Relaxed structures from a DFT study of C on O's site in a stack of monoclinic HfO2(001) between Ti3AlC(001) electrodes

They can include metastable forms and reference structures, such as a clean host or a free molecule. Learned potentials proposed many of the starting structures, and made any amorphous part.

A periodic cell (Al24C17Hf60O119Ti56, net moment 0.1 μB), relaxed in r2SCAN:
276
Lattice="11.465 0 0 0.1213 11.555 0 -0.1703 -0.0264 27.0617" pbc="T T T"
Al 5.273 0.029 0.02
Ti 5.629 3.106 0.014
Al 8.391 8.836 0.02
Al 11.011 0.026 0.056
Ti 2.597 6.072 0.053
Al 8.296 3.09 0.246
Al 5.45 5.786 0.218
Al 2.553 8.801 0.193
Ti 1.08 1.574 1.835
Ti 6.887 10.213 1.847
Ti 3.914 1.573 1.87
Ti 1.124 4.414 1.903
Ti 9.73 7.314 1.944
C 2.471 0.116 1.983
Ti 6.761 1.515 2.038
Ti 3.935 4.399 2.036
Ti 6.918 7.36 1.992
C 5.443 8.759 2.006
C 11.179 8.766 2.039
Ti 4.052 10.237 2.034
Ti 9.728 10.192 1.981
C 8.216 0.102 2.053
Ti 9.677 1.536 2.071
C 5.385 2.991 2.11
C 11.119 2.989 2.068
C 2.55 5.874 2.126
C 8.292 5.88 2.091
Ti 1.084 7.273 2.088
Ti 1.137 10.231 2.088
Ti 6.839 4.446 2.247
Ti 9.749 4.477 2.154
Ti 4.02 7.295 2.154
Ti 8.134 0.002 4.138
Al 5.35 0.103 4.129
Al 11.071 0.123 4.102
Ti 2.529 0.225 4.091
Ti 11.077 8.709 4.136
Al 2.59 8.764 4.12
Ti 5.566 8.849 4.115
Al 8.315 8.765 4.147
Ti 5.278 2.903 4.198
Al 2.513 2.975 4.159
Al 8.263 2.966 4.186
Ti 11.242 3.033 4.169
Ti 2.48 5.729 4.206
Al 5.421 5.878 4.186
Al 11.153 5.87 4.19
Ti 8.354 5.98 4.23
Ti 1.132 10.228 6.044
Ti 4.008 7.318 6.118
C 2.485 0.092 6.197
C 8.225 0.077 6.238
Ti 9.67 1.514 6.165
Ti 6.851 4.424 6.202
Ti 1.104 7.286 6.215
C 5.453 8.771 6.197
Ti 4.093 10.282 6.194
Ti 1.06 1.528 6.316
Ti 6.727 1.452 6.296
C 5.396 2.975 6.311
C 11.114 2.985 6.265
Ti 3.932 4.396 6.331
Ti 9.764 4.488 6.301
C 2.55 5.865 6.331
Ti 6.928 7.371 6.318
C 11.187 8.755 6.261
Ti 9.73 10.157 6.255
Ti 3.897 1.563 6.419
C 8.281 5.881 6.405
Ti 9.724 7.341 6.444
Ti 6.912 10.184 6.451
Ti 1.125 4.396 6.593
Al 2.609 8.862 7.933
Al 8.249 2.922 8.066
Al 5.414 5.892 8.092
Al 11.171 11.541 8.141
Ti 5.362 8.591 8.283
Ti 2.357 11.531 8.326
Al 5.273 0.077 8.353
Ti 8.231 0.221 8.376
Ti 11.008 2.747 8.391
Ti 5.347 3.259 8.403
Al 11.124 5.997 8.371
Ti 2.609 6.315 8.44
Al 2.56 2.835 8.489
Al 8.524 8.888 8.522
Ti 11.367 8.935 8.462
Ti 8.327 5.503 8.573
C 0.868 10.442 9.608
O 2.387 1.311 9.826
O 3.782 3.379 9.912
O 10.093 5.71 9.956
O 5.781 8.271 10.136
O 8.021 0.71 10.259
O 0.039 2.305 10.281
O 5.134 11.495 10.261
O 2.642 6.759 10.434
O 7.47 4.693 10.472
Hf 1.769 8.672 10.811
Hf 6.443 6.396 10.865
Hf 4.041 1.625 11.01
Hf 10.918 4.094 10.968
Hf 9.015 10.628 11.039
Hf 0.85 0.523 11.12
Hf 10.111 7.435 11.103
Hf 7.771 2.669 11.152
Hf 3.205 5.02 11.234
Hf 5.442 9.802 11.355
O 5.82 2.451 11.558
O 1.234 4.67 11.648
O 8.135 7.184 11.621
O 3.502 9.426 11.646
O 10.372 0.169 11.716
O 5.094 5.392 12.098
O 9.604 3.107 12.167
O 0.485 7.666 12.156
O 7.371 10.078 12.178
O 2.737 0.708 12.306
O 3.523 3.172 12.537
O 1.252 10.174 12.523
O 10.415 5.575 12.565
O 5.862 7.873 12.635
O 8.072 1.063 12.723
O 9.699 8.861 12.719
O 0.488 1.665 13.022
O 7.374 3.863 13.054
O 2.852 6.09 13.09
O 5.124 10.848 13.142
Hf 5.416 3.549 13.448
Hf 7.731 8.202 13.448
Hf 9.972 1.251 13.493
Hf 0.831 5.847 13.478
Hf 3.093 10.469 13.507
Hf 11.435 9.199 13.824
Hf 2.189 2.232 13.913
Hf 9.079 4.565 13.857
Hf 4.545 6.865 13.894
Hf 6.92 11.539 13.904
O 5.799 1.744 14.262
O 1.283 4.043 14.291
O 8.241 6.423 14.268
O 3.593 8.639 14.268
O 10.571 11.006 14.318
O 9.998 2.901 14.837
O 5.462 5.178 14.821
O 0.888 7.503 14.814
O 7.795 9.814 14.829
O 3.091 0.54 14.91
O 8.485 0.796 15.216
O 3.898 3.136 15.157
O 10.822 5.444 15.16
O 6.26 7.751 15.185
O 1.661 10.043 15.162
O 10.314 8.808 15.602
O 1.145 1.927 15.75
O 8.068 4.278 15.707
O 3.547 6.576 15.769
O 5.903 11.224 15.78
Hf 4.778 1.439 16.111
Hf 0.226 3.753 16.108
Hf 7.144 6.074 16.112
Hf 2.574 8.358 16.114
Hf 9.48 10.666 16.108
Hf 8.535 2.458 16.51
Hf 3.971 4.74 16.525
Hf 10.868 7.067 16.505
Hf 6.311 9.385 16.526
Hf 1.631 0.117 16.551
O 6.522 2.177 16.884
O 1.965 4.476 16.89
O 4.3 9.109 16.889
O 11.216 11.313 16.94
O 8.876 6.72 16.956
O 3.528 0.4 17.519
O 10.417 2.716 17.46
O 5.867 5.041 17.494
O 1.294 7.331 17.476
O 8.206 9.649 17.495
O 8.825 0.563 17.781
O 4.249 2.861 17.763
O 11.165 5.19 17.788
O 6.612 7.498 17.798
O 2.05 9.789 17.822
O 8.16 3.506 18.342
O 10.506 8.146 18.324
O 1.26 1.12 18.386
O 3.612 5.715 18.417
O 5.943 10.354 18.401
Hf 10.711 0.837 18.731
Hf 6.155 3.164 18.716
Hf 1.601 5.456 18.741
Hf 8.502 7.791 18.762
Hf 3.945 10.081 18.767
Hf 9.881 4.188 19.144
Hf 3.003 1.823 19.161
Hf 5.347 6.477 19.175
Hf 0.765 8.768 19.174
Hf 7.683 11.092 19.158
O 6.633 1.352 19.524
O 2.004 3.595 19.496
O 4.354 8.246 19.536
O 11.362 10.599 19.611
O 9.059 6.043 19.666
O 10.765 2.507 20.034
O 3.897 0.148 20.132
O 1.664 7.094 20.107
O 8.579 9.418 20.142
O 6.275 4.786 20.152
O 4.689 2.748 20.341
O 9.255 0.413 20.366
O 0.139 5.035 20.442
O 7.021 7.362 20.41
O 2.464 9.651 20.534
O 8.789 3.857 20.944
O 4.357 6.179 21.047
O 11.139 8.419 20.995
O 6.638 10.809 20.997
O 1.957 1.488 21.06
Hf 5.531 1.018 21.324
Hf 1.003 3.313 21.33
Hf 7.921 5.665 21.427
Hf 3.401 7.952 21.423
Hf 10.292 10.294 21.391
Hf 9.239 2.053 21.709
Hf 4.855 4.333 21.786
Hf 0.228 6.65 21.808
Hf 7.103 9.004 21.817
Hf 2.467 11.237 21.908
O 2.802 3.952 22.112
O 7.28 1.64 22.223
O 5.09 8.737 22.209
O 0.512 10.904 22.375
O 11.129 2.295 22.512
O 9.73 5.973 22.497
O 2.099 6.865 22.66
O 4.239 0.037 22.775
O 6.68 4.647 22.827
O 9.062 9.232 22.756
O 9.56 0.235 22.941
O 5.031 2.459 22.891
O 7.424 7.202 22.968
O 0.54 4.732 23.132
O 2.843 9.341 23.298
O 8.856 3.151 23.576
O 11.322 7.77 23.609
O 4.432 5.323 23.663
O 6.778 10.089 23.668
O 1.938 0.729 23.856
Hf 2.485 4.878 23.922
Hf -0.069 0.85 23.962
Hf 9.307 7.387 24.044
Hf 6.973 2.539 24.078
Hf 4.799 9.791 24.106
Hf 3.775 1.588 24.322
Hf 10.315 4.289 24.283
Hf 6.137 6.185 24.425
Hf 8.644 10.678 24.372
Hf 1.615 8.14 24.496
O 5.338 7.989 24.881
O 7.623 0.82 24.97
O 2.658 3.212 25.027
O 8.17 5.984 25.023
O 11.135 2.597 25.066
O 2.246 6.392 25.182
O 5.356 2.38 25.311
O 10.568 11.246 25.316
O 9.025 8.862 25.409
O 4.298 11.455 25.415
Ti 5.174 8.488 26.921
Ti 2.532 11.424 26.95
Ti 7.919 0.367 27.003
Al 2.415 3.029 26.956
Ti 10.876 3.017 26.975
Ti 8.004 5.68 26.988
Al 10.898 5.807 26.974
Ti 11.055 8.709 27.003

A periodic cell (Al24C17Hf60O119Ti56, net moment 0.5 μB), relaxed in r2SCAN:
276
Lattice="11.465 0 0 0.1213 11.555 0 -0.1703 -0.0264 27.0617" pbc="T T T"
Al 5.302 0.018 0.005
Ti 5.654 3.099 0.008
Ti 2.635 6.06 0.036
Al 8.413 8.825 0.024
Al 11.038 0.024 0.053
Al 8.321 3.074 0.233
Al 5.484 5.774 0.208
Al 2.582 8.798 0.175
Ti 1.125 1.58 1.833
Ti 6.906 10.216 1.843
Ti 3.962 1.547 1.861
Ti 1.137 4.426 1.893
Ti 9.776 7.29 1.94
C 2.503 0.108 1.961
Ti 6.804 1.515 2.026
Ti 3.958 4.378 2.029
Ti 6.957 7.356 1.982
C 5.475 8.749 1.991
C 11.212 8.758 2.026
Ti 4.072 10.215 2.011
Ti 9.749 10.173 1.983
C 8.248 0.092 2.053
Ti 9.721 1.516 2.06
C 5.417 2.979 2.104
C 11.15 2.98 2.06
Ti 9.764 4.451 2.138
C 2.583 5.866 2.101
C 8.323 5.868 2.06
Ti 1.137 7.284 2.061
Ti 4.065 7.274 2.127
Ti 1.16 10.238 2.073
Ti 6.864 4.441 2.226
Ti 8.168 0.004 4.14
Al 5.389 0.082 4.129
Al 11.119 0.119 4.099
Ti 2.585 0.206 4.069
Al 2.554 2.971 4.125
Al 8.341 8.74 4.118
Ti 11.139 8.7 4.122
Al 2.63 8.758 4.1
Ti 5.575 8.83 4.1
Ti 5.328 2.877 4.192
Al 8.296 2.944 4.175
Ti 11.268 3.03 4.164
Ti 2.514 5.745 4.173
Al 5.451 5.857 4.178
Ti 8.376 5.927 4.199
Al 11.189 5.854 4.172
Ti 1.176 10.23 6.027
Ti 4.049 7.295 6.142
C 2.533 0.095 6.164
Ti 9.732 1.485 6.162
Ti 6.874 4.399 6.224
Ti 1.174 7.317 6.204
C 5.489 8.746 6.183
Ti 9.749 10.108 6.174
Ti 4.097 10.225 6.21
C 8.274 0.056 6.26
Ti 6.809 1.452 6.327
Ti 1.197 1.621 6.274
C 5.444 2.95 6.299
C 11.158 2.982 6.273
Ti 3.939 4.346 6.288
Ti 9.746 4.416 6.299
C 2.589 5.863 6.284
Ti 9.818 7.243 6.327
Ti 6.965 7.339 6.271
C 11.231 8.743 6.266
Ti 4.015 1.482 6.416
C 8.315 5.845 6.374
Ti 6.917 10.194 6.417
Ti 1.082 4.488 6.519
Al 11.174 0.051 7.984
Al 2.568 8.867 8.022
Al 8.318 2.823 8.136
Al 5.441 5.843 8.101
Al 2.622 3.034 8.296
Ti 5.41 8.563 8.269
Al 8.403 8.63 8.257
Ti 2.447 11.534 8.277
Al 5.386 0.039 8.387
Ti 11.154 2.684 8.397
Ti 5.378 3.192 8.384
Al 11.145 6.085 8.381
Ti 2.672 6.158 8.416
Ti 8.627 11.457 8.39
Ti 11.207 9.01 8.458
Ti 8.358 5.471 8.559
C 9.483 9.426 9.75
O 3.59 3.18 9.92
O 2.463 0.689 10.033
O 10.088 5.86 9.951
O 8.099 0.755 10.147
O 5.854 8.311 10.124
O 0.233 2.447 10.343
O 5.278 11.468 10.287
O 2.694 6.72 10.42
O 7.521 4.734 10.519
Hf 6.425 6.39 10.869
Hf 1.835 8.454 10.852
Hf 4.035 1.523 11.043
Hf 10.848 4.207 10.96
Hf 10.01 7.713 11.021
Hf 7.76 2.707 11.126
Hf 3.179 4.918 11.207
Hf 0.814 0.7 11.252
Hf 8.889 10.781 11.251
Hf 5.386 9.764 11.39
O 5.802 2.466 11.515
O 1.186 4.738 11.639
O 8.088 7.239 11.634
O 3.445 9.437 11.653
O 10.393 0.199 11.767
O 9.589 3.087 12.137
O 5.067 5.369 12.077
O 0.404 7.702 12.145
O 7.252 10.064 12.298
O 2.687 0.814 12.448
O 1.212 10.223 12.484
O 3.516 3.196 12.553
O 10.387 5.525 12.598
O 5.795 7.86 12.634
O 8.05 0.992 12.695
O 9.638 8.915 12.799
O 0.455 1.738 13.05
O 7.362 3.844 13.058
O 2.81 6.131 13.058
O 5.034 10.922 13.129
Hf 5.403 3.569 13.439
Hf 9.933 1.294 13.526
Hf 0.79 5.868 13.472
Hf 7.678 8.206 13.473
Hf 3.029 10.501 13.521
Hf 11.408 9.239 13.824
Hf 9.05 4.582 13.867
Hf 4.48 6.867 13.891
Hf 6.847 11.539 13.937
Hf 2.2 2.28 13.98
O 5.764 1.762 14.27
O 1.266 4.087 14.312
O 8.199 6.422 14.275
O 3.559 8.666 14.271
O 10.549 11.053 14.338
O 5.422 5.189 14.817
O 0.855 7.535 14.803
O 9.973 2.931 14.851
O 7.759 9.831 14.874
O 3.061 0.553 14.972
O 8.444 0.832 15.213
O 3.863 3.147 15.178
O 10.788 5.472 15.179
O 6.23 7.766 15.189
O 1.62 10.07 15.159
O 10.301 8.849 15.621
O 8.033 4.293 15.723
O 1.108 1.954 15.771
O 3.504 6.591 15.769
O 5.856 11.233 15.795
Hf 4.746 1.455 16.137
Hf 0.195 3.789 16.123
Hf 7.115 6.09 16.119
Hf 2.544 8.381 16.115
Hf 9.446 10.694 16.117
Hf 8.503 2.48 16.526
Hf 3.944 4.762 16.538
Hf 10.841 7.099 16.506
Hf 6.287 9.389 16.546
Hf 1.603 0.139 16.575
O 6.495 2.189 16.897
O 1.941 4.49 16.905
O 4.272 9.119 16.898
O 8.846 6.749 16.953
O 11.187 11.337 16.951
O 10.389 2.739 17.471
O 5.841 5.058 17.499
O 1.269 7.352 17.475
O 8.184 9.668 17.516
O 3.507 0.419 17.552
O 8.795 0.583 17.784
O 4.223 2.881 17.776
O 11.142 5.211 17.797
O 6.586 7.515 17.804
O 2.024 9.811 17.821
O 10.483 8.158 18.335
O 1.236 1.139 18.403
O 8.133 3.521 18.355
O 3.588 5.736 18.422
O 5.918 10.367 18.412
Hf 10.685 0.853 18.738
Hf 6.13 3.176 18.728
Hf 1.577 5.47 18.75
Hf 8.481 7.807 18.77
Hf 3.92 10.095 18.777
Hf 2.982 1.838 19.18
Hf 9.861 4.202 19.151
Hf 5.325 6.491 19.184
Hf 0.743 8.782 19.177
Hf 7.662 11.104 19.168
O 6.61 1.363 19.531
O 1.985 3.611 19.506
O 4.335 8.259 19.543
O 11.342 10.614 19.614
O 9.036 6.055 19.665
O 10.745 2.522 20.04
O 1.645 7.109 20.108
O 3.876 0.157 20.15
O 6.254 4.799 20.157
O 8.56 9.429 20.151
O 9.235 0.425 20.368
O 4.669 2.759 20.35
O 0.119 5.047 20.445
O 7.002 7.373 20.415
O 2.444 9.663 20.534
O 8.773 3.87 20.95
O 11.124 8.433 20.996
O 6.62 10.818 21.004
O 1.944 1.503 21.073
O 4.338 6.19 21.052
Hf 5.513 1.027 21.333
Hf 0.981 3.327 21.338
Hf 7.907 5.677 21.429
Hf 3.384 7.964 21.428
Hf 10.279 10.308 21.395
Hf 9.225 2.064 21.714
Hf 4.839 4.345 21.793
Hf 0.215 6.662 21.805
Hf 7.088 9.013 21.822
Hf 2.455 11.248 21.914
O 2.785 3.966 22.113
O 7.267 1.643 22.226
O 5.077 8.744 22.211
O 0.5 10.913 22.378
O 11.119 2.288 22.507
O 9.721 5.989 22.488
O 2.085 6.869 22.659
O 4.228 0.043 22.784
O 6.67 4.653 22.825
O 9.051 9.238 22.755
O 9.547 0.241 22.942
O 5.018 2.469 22.896
O 7.415 7.21 22.975
O 0.515 4.739 23.141
O 2.832 9.344 23.293
O 8.845 3.154 23.574
O 11.313 7.786 23.601
O 4.424 5.327 23.67
O 6.766 10.095 23.671
O 1.928 0.731 23.865
Hf 2.466 4.882 23.922
Hf -0.08 0.863 23.968
Hf 9.306 7.401 24.034
Hf 6.966 2.538 24.082
Hf 4.791 9.782 24.111
Hf 3.767 1.588 24.325
Hf 10.275 4.321 24.301
Hf 6.145 6.167 24.422
Hf 8.634 10.681 24.37
Hf 1.607 8.145 24.492
O 5.348 7.98 24.872
O 7.624 0.823 24.974
O 2.659 3.217 25.026
O 8.222 5.929 24.981
O 11.117 2.62 25.054
O 2.26 6.405 25.175
O 5.356 2.357 25.315
O 10.553 11.257 25.319
O 9.02 8.862 25.405
O 4.291 11.449 25.416
Ti 5.209 8.476 26.907
Ti 2.562 11.418 26.926
Ti 7.947 0.354 27.001
Al 2.439 3.024 26.954
Ti 10.897 3.021 26.969
Ti 8.042 5.658 26.963
Al 10.932 5.81 26.968
Ti 11.077 8.707 26.994

A periodic cell (Al24C17Hf60O119Ti56, net moment 0.2 μB), relaxed in r2SCAN:
276
Lattice="11.465 0 0 0.1213 11.555 0 -0.1703 -0.0264 27.0617" pbc="T T T"
Al 5.243 0.004 0.025
Ti 5.608 3.082 0.014
Ti 2.55 6.057 0.048
Al 8.36 8.812 0.028
Al 10.974 0.001 0.052
Al 5.421 5.765 0.205
Al 2.509 8.785 0.197
Al 8.269 3.063 0.251
Ti 1.07 1.577 1.818
Ti 3.901 1.526 1.875
Ti 1.06 4.419 1.917
Ti 6.836 10.205 1.863
C 2.434 0.092 1.968
Ti 3.881 4.361 2.013
Ti 9.716 7.269 1.974
Ti 6.902 7.353 1.98
C 5.409 8.736 2.009
Ti 9.671 10.146 1.981
Ti 3.993 10.19 2.04
C 8.179 0.076 2.068
Ti 6.755 1.518 2.057
Ti 9.672 1.479 2.062
C 5.35 2.97 2.101
C 11.084 2.963 2.068
C 2.514 5.854 2.115
C 8.259 5.855 2.091
Ti 1.078 7.284 2.113
Ti 4.008 7.252 2.133
C 11.141 8.741 2.072
Ti 1.067 10.239 2.077
Ti 6.783 4.447 2.235
Ti 9.689 4.426 2.158
Al 5.303 0.071 4.125
Al 11.022 0.083 4.117
Ti 2.456 0.203 4.075
Al 2.465 2.961 4.141
Al 2.546 8.751 4.121
Ti 5.522 8.787 4.118
Ti 5.241 2.907 4.184
Al 8.221 2.937 4.185
Ti 11.181 2.968 4.174
Ti 2.471 5.734 4.192
Al 11.118 5.824 4.198
Al 5.383 5.853 4.194
Ti 8.289 5.931 4.233
Al 8.28 8.737 4.164
Ti 11.037 8.729 4.18
Ti 8.255 11.523 4.159
Ti 1.043 10.239 6.093
C 2.424 0.076 6.173
Ti 9.638 1.454 6.176
Ti 1.127 7.331 6.187
Ti 3.995 7.259 6.172
C 5.398 8.73 6.209
Ti 3.977 10.197 6.161
C 8.165 0.029 6.27
Ti 3.893 1.493 6.341
Ti 6.739 1.486 6.253
Ti 1.073 1.578 6.306
C 5.343 2.951 6.285
C 11.067 2.951 6.287
Ti 9.623 4.345 6.335
Ti 3.86 4.355 6.304
Ti 6.775 4.409 6.251
C 2.502 5.853 6.316
Ti 9.779 7.171 6.344
Ti 6.936 7.377 6.343
C 11.136 8.721 6.327
C 8.233 5.824 6.404
Ti 6.771 10.218 6.376
Ti 1 4.457 6.496
Ti 9.615 10.059 6.477
Al 2.545 8.878 8.023
Al 10.992 -0.003 8.192
Al 8.218 2.788 8.243
Al 5.356 5.83 8.166
Ti 2.229 -0.003 8.291
Al 5.179 0.076 8.253
Al 2.548 3.004 8.297
Ti 5.314 3.13 8.348
Ti 5.356 8.568 8.298
Ti 8.066 0.008 8.425
Ti 11.048 2.695 8.424
Al 11.094 5.949 8.371
Al 8.456 8.472 8.411
Ti 2.558 6.208 8.451
Ti 11.304 8.853 8.498
Ti 8.286 5.519 8.583
C 9.667 10.174 8.677
O 3.575 3.227 9.899
O 2.393 0.827 10
O 10.13 5.66 9.972
O 4.951 0.165 10.11
O 5.894 8.433 10.166
O 7.521 11.103 10.204
O 0.213 2.365 10.355
O 7.525 4.851 10.513
O 2.781 6.792 10.468
Hf 6.474 6.564 10.926
Hf 1.986 8.579 10.898
Hf 9.214 10.293 10.923
Hf 10.989 4.103 11.011
Hf 3.966 1.627 11.08
Hf 0.796 0.602 11.231
Hf 3.276 4.992 11.201
Hf 10.228 7.336 11.186
Hf 5.783 10.151 11.168
Hf 7.708 2.967 11.262
O 3.679 9.581 11.547
O 10.282 0.151 11.642
O 5.774 2.567 11.55
O 1.286 4.757 11.646
O 8.225 7.204 11.713
O 5.13 5.428 12.093
O 9.618 3.189 12.207
O 0.614 7.659 12.216
O 2.663 0.82 12.431
O 7.499 10.039 12.385
O 1.34 10.187 12.445
O 8.013 1.194 12.617
O 3.516 3.235 12.578
O 10.485 5.613 12.602
O 5.957 7.822 12.667
O 9.813 8.868 12.686
O 5.197 11.116 12.937
O 0.429 1.696 13.011
O 7.373 4.006 13.092
O 2.912 6.108 13.108
Hf 9.903 1.279 13.444
Hf 3.228 10.496 13.404
Hf 5.399 3.595 13.482
Hf 0.917 5.879 13.505
Hf 7.774 8.232 13.509
Hf 0.058 9.238 13.826
Hf 6.867 0.031 13.891
Hf 9.137 4.616 13.915
Hf 4.598 6.887 13.893
Hf 2.198 2.251 13.961
O 3.67 8.692 14.24
O 5.865 1.816 14.288
O 1.284 4.05 14.297
O 10.585 11.033 14.272
O 8.327 6.454 14.351
O 10.011 2.905 14.846
O 0.939 7.527 14.845
O 3.148 0.555 14.923
O 5.485 5.206 14.853
O 7.842 9.846 14.912
O 1.703 10.07 15.117
O 8.507 0.823 15.162
O 3.905 3.159 15.165
O 10.853 5.461 15.19
O 6.307 7.777 15.208
O 10.367 8.835 15.59
O 8.095 4.294 15.735
O 5.886 11.222 15.707
O 1.166 1.936 15.76
O 3.58 6.615 15.776
Hf 4.807 1.456 16.102
Hf 0.249 3.771 16.126
Hf 7.186 6.102 16.142
Hf 2.613 8.392 16.102
Hf 9.517 10.68 16.09
Hf 1.678 0.118 16.54
Hf 8.563 2.472 16.517
Hf 4 4.775 16.539
Hf 10.907 7.096 16.52
Hf 6.356 9.419 16.534
O 6.557 2.162 16.904
O 1.991 4.501 16.889
O 4.338 9.132 16.889
O 11.256 11.328 16.924
O 8.917 6.738 16.989
O 3.563 0.42 17.525
O 10.444 2.735 17.467
O 5.898 5.061 17.512
O 1.334 7.362 17.484
O 8.253 9.673 17.522
O 8.858 0.582 17.757
O 4.28 2.883 17.762
O 11.198 5.209 17.802
O 6.648 7.521 17.815
O 2.083 9.814 17.807
O 8.187 3.523 18.345
O 10.541 8.168 18.331
O 1.292 1.132 18.379
O 3.64 5.735 18.423
O 5.975 10.402 18.385
Hf 10.749 0.848 18.72
Hf 6.182 3.174 18.721
Hf 1.629 5.472 18.75
Hf 8.536 7.809 18.78
Hf 3.98 10.099 18.761
Hf 3.031 1.838 19.158
Hf 9.907 4.204 19.154
Hf 5.378 6.494 19.186
Hf 0.803 8.786 19.178
Hf 7.722 11.112 19.164
O 6.673 1.371 19.54
O 2.027 3.608 19.495
O 4.386 8.267 19.54
O 11.387 10.613 19.609
O 9.091 6.059 19.686
O 10.791 2.518 20.031
O 3.922 0.161 20.131
O 1.69 7.106 20.113
O 6.299 4.798 20.161
O 8.605 9.433 20.158
O 4.713 2.757 20.341
O 9.281 0.425 20.358
O 0.164 5.045 20.449
O 7.047 7.373 20.421
O 2.484 9.662 20.526
O 8.811 3.865 20.948
O 11.165 8.429 20.996
O 6.656 10.814 20.992
O 1.978 1.496 21.055
O 4.378 6.191 21.051
Hf 5.552 1.025 21.326
Hf 1.019 3.318 21.33
Hf 7.94 5.672 21.436
Hf 3.418 7.962 21.425
Hf 10.31 10.301 21.392
Hf 9.253 2.06 21.712
Hf 4.872 4.341 21.788
Hf 0.244 6.659 21.812
Hf 7.123 9.015 21.827
Hf 2.481 11.247 21.903
O 2.819 3.959 22.109
O 7.298 1.64 22.233
O 5.109 8.744 22.21
O 0.529 10.91 22.37
O 11.145 2.295 22.51
O 9.748 5.974 22.509
O 2.114 6.871 22.661
O 4.254 0.041 22.774
O 6.694 4.655 22.831
O 9.085 9.236 22.766
O 9.572 0.239 22.94
O 5.045 2.465 22.892
O 7.44 7.21 22.977
O 0.554 4.732 23.137
O 2.857 9.342 23.291
O 8.867 3.153 23.577
O 11.334 7.777 23.614
O 4.444 5.325 23.666
O 6.794 10.09 23.674
O 1.947 0.728 23.848
Hf 2.497 4.873 23.924
Hf -0.059 0.853 23.963
Hf 6.986 2.535 24.089
Hf 9.32 7.386 24.056
Hf 4.813 9.79 24.104
Hf 3.783 1.581 24.317
Hf 10.322 4.296 24.287
Hf 6.148 6.185 24.424
Hf 8.665 10.676 24.383
Hf 1.627 8.141 24.494
O 5.334 7.987 24.881
O 7.636 0.814 24.976
O 2.66 3.202 25.024
O 8.181 5.971 25.023
O 11.132 2.594 25.067
O 2.242 6.388 25.178
O 5.363 2.351 25.312
O 10.59 11.222 25.302
O 9.02 8.85 25.426
O 4.282 11.44 25.412
Ti 5.144 8.475 26.922
Ti 2.511 11.404 26.943
Ti 7.88 0.348 27.015
Al 2.39 3.011 26.952
Ti 10.848 3.006 26.974
Ti 7.982 5.652 26.985
Al 10.87 5.791 26.982
Ti 11.021 8.672 27.023
